Relaxed surfaces of Te3Sb (R-3m)

Miller indices refer to the conventional cell with roughly a = 4.2 Å, c = 48.7 Å. A slab's termination, or an adsorbate's site, needn't be the most stable one. Unless it was free, the lattice is the bulk crystal's, which may come from another functional.

A (0001) slab (2 Sb and 6 Te atoms), relaxed in r2SCAN+rVV10 with the first 2 atoms held:
8
Lattice="4.2637 0 0 -2.1318 3.6925 0 0 0 28.164" pbc="T T F"
Te 0 0 13.622
Sb 2.132 1.231 15.333
Te 0 0 7.206
Te 2.132 1.231 8.978
Te 0 2.462 10.78
Te 0 2.462 17.326
Sb 0 0 19.312
Te 2.132 1.231 21.011

A (0 1 -1 11) slab (16 Sb and 48 Te atoms), relaxed in r2SCAN+rVV10:
64
Lattice="8.5274 0 0 2.1318 21.5548 0 0 0 26.1144" pbc="T T F"
Te 4.312 5.223 7.358
Te 8.476 5.22 7.358
Te 2.13 6.811 7.65
Te 2.128 12.424 8.481
Te 6.396 12.443 8.484
Te 2.128 16.924 8.607
Te 6.399 16.915 8.611
Sb 8.524 14.649 8.674
Sb 4.265 14.747 8.668
Sb 4.261 19.577 8.987
Sb 8.527 19.643 9.049
Te 6.405 21.529 9.06
Te 10.648 21.529 9.059
Te 6.395 2.918 9.956
Te 2.131 2.858 10.056
Te 4.393 5.044 10.358
Te 8.396 5.042 10.358
Te 2.13 7.166 10.572
Te 6.395 7.169 10.558
Sb 2.132 12.008 11.247
Te 4.288 10.014 11.344
Sb 6.393 12.043 11.26
Te 8.501 10.019 11.356
Te 4.256 14.583 11.494
Te 8.534 14.576 11.499
Sb 2.139 16.962 11.564
Sb 6.387 16.955 11.572
Te 4.265 19.094 11.793
Te 8.526 19.065 11.894
Te 4.3 0.492 12.778
Te 8.492 0.493 12.778
Te 2.132 2.637 12.914
Te 6.396 2.683 13.2
Te 4.227 4.827 13.336
Te 8.563 4.827 13.336
Te 2.133 7.809 14.22
Te 6.394 7.78 14.321
Sb 4.272 9.919 14.543
Sb 8.52 9.912 14.55
Te 2.125 12.299 14.615
Te 6.404 12.292 14.621
Te 2.158 16.856 14.758
Te 6.371 16.86 14.77
Sb 4.267 14.831 14.855
Sb 8.527 14.867 14.868
Te 8.529 19.709 15.542
Te 4.265 19.705 15.556
Te 0.131 0.278 15.756
Te 4.134 0.276 15.756
Te 6.396 2.462 16.059
Te 2.133 2.402 16.158
Te 4.254 5.345 17.054
Te 8.538 5.345 17.055
Sb 2.132 7.231 17.065
Sb 6.398 7.298 17.128
Sb 6.394 12.127 17.446
Sb 2.135 12.226 17.441
Te 4.26 9.959 17.503
Te 8.531 9.95 17.507
Te 4.263 14.432 17.631
Te 8.531 14.451 17.633
Te 8.529 20.063 18.464
Te 0.051 0.1 18.757
Te 4.215 0.097 18.757

A (01-15) slab (16 Sb and 48 Te atoms), relaxed in r2SCAN+rVV10 with the first 22 atoms held:
64
Lattice="8.5274 0 0 2.1318 17.8655 0 0 0 28.1459" pbc="T T F"
Sb 4.264 15.07 11.87
Sb 8.527 15.07 11.87
Te 2.132 12.778 12.34
Te 6.396 12.778 12.34
Sb 4.264 10.486 12.81
Sb 8.527 10.486 12.81
Te 2.132 8.455 13.376
Te 6.396 8.455 13.376
Te 4.264 5.32 13.536
Te 8.527 5.32 13.536
Te 2.132 3.209 14.073
Te 6.396 3.209 14.073
Te 4.264 1.098 14.609
Te 8.527 1.098 14.609
Te 4.264 15.828 14.77
Te 8.527 15.828 14.77
Sb 2.132 13.798 15.336
Sb 6.396 13.798 15.336
Te 4.264 11.506 15.806
Te 8.527 11.506 15.806
Sb 2.132 9.214 16.276
Sb 6.396 9.214 16.276
Te 6.394 5.284 7.527
Te 4.155 3.678 7.719
Te 8.634 3.68 7.72
Te 2.13 0.651 7.774
Te 6.395 0.797 8.038
Sb 2.101 16.768 8.531
Sb 6.425 16.763 8.533
Te 4.265 14.179 8.916
Te 8.524 14.157 8.884
Sb 2.131 12.1 9.53
Sb 6.392 12.136 9.524
Te 4.247 9.894 10.044
Te 8.543 9.899 10.04
Te 6.395 6.605 10.09
Te 2.132 6.587 10.175
Te 4.137 4.51 10.66
Te 8.65 4.507 10.661
Te 2.13 2.387 11.03
Te 6.395 2.338 11.268
Te 2.159 17.147 11.397
Te 6.37 17.148 11.399
Te 4.289 7.136 16.747
Te 8.501 7.136 16.749
Te 2.133 4.08 16.878
Te 6.398 4.031 17.116
Te 4.391 1.908 17.486
Te 8.405 1.911 17.485
Te 8.528 17.697 17.971
Te 2.117 14.385 18.106
Te 6.412 14.39 18.102
Te 4.265 17.678 18.056
Sb 4.267 12.147 18.622
Sb 8.528 12.184 18.616
Te 6.395 10.105 19.23
Te 2.135 10.127 19.262
Sb 4.234 7.521 19.613
Sb 8.559 7.516 19.615
Te 2.132 5.622 20.108
Te 4.373 2.74 20.426
Te 8.42 2.738 20.426
Te 6.397 5.767 20.372
Te 2.133 1.134 20.619

A (10-17) slab (16 Sb and 48 Te atoms), relaxed in r2SCAN+rVV10:
64
Lattice="8.5274 0 0 -2.1318 18.8556 0 0 0 27.4178" pbc="T T F"
Te 2.13 3.381 7.775
Sb -0.021 10.815 7.942
Sb 4.279 10.819 7.939
Te 2.107 17.814 8.077
Te 6.417 17.818 8.082
Te 2.13 6.132 8.417
Te 6.393 6.18 8.561
Te -0.003 13.488 8.668
Te 4.264 13.485 8.66
Te -0.094 2.477 9.201
Te 4.355 2.479 9.199
Te 2.128 9.793 9.607
Te 6.394 9.873 9.706
Sb 0.003 17.031 9.839
Sb 4.255 16.999 9.81
Te -0.145 5.198 10.416
Te 4.413 5.2 10.413
Sb 6.4 12.735 10.783
Sb 2.123 12.758 10.834
Te 2.13 0.531 11.547
Te 6.396 0.493 11.455
Te 0.027 7.98 11.845
Te 4.237 7.98 11.846
Te 2.138 15.43 11.971
Te 6.389 15.445 12.018
Te 6.396 4.146 12.282
Te 2.129 4.167 12.351
Te 0.004 11.7 12.701
Te 4.259 11.701 12.709
Sb 2.094 18.338 13.425
Sb 6.431 18.327 13.415
Te 2.131 6.757 13.61
Te 6.396 7.037 13.807
Sb -0.036 14.323 14.002
Sb 4.301 14.312 13.993
Te -0.004 2.094 14.717
Te 4.268 2.093 14.709
Te 2.132 9.648 15.136
Te 6.398 9.627 15.067
Te 0.006 17.205 15.4
Te 4.258 17.219 15.446
Te -0.027 5.814 15.573
Te 4.291 5.814 15.572
Te 6.398 13.263 15.87
Te 2.131 13.301 15.963
Sb 6.404 1.036 16.584
Sb 2.127 1.059 16.635
Te 0.145 8.596 17.002
Te 4.115 8.594 17.005
Sb 6.393 15.619 17.579
Sb 2.141 15.651 17.608
Te 2.134 3.921 17.712
Te 6.4 4.001 17.811
Te 0.094 11.317 18.217
Te 4.172 11.315 18.218
Te 0.003 0.306 18.75
Te 4.263 0.309 18.758
Te 2.134 7.614 18.857
Te 6.397 7.662 19.001
Te -0.021 14.832 19.335
Te 4.289 14.835 19.341
Sb 0.021 2.979 19.476
Sb 4.248 2.975 19.479
Te 6.398 10.413 19.642
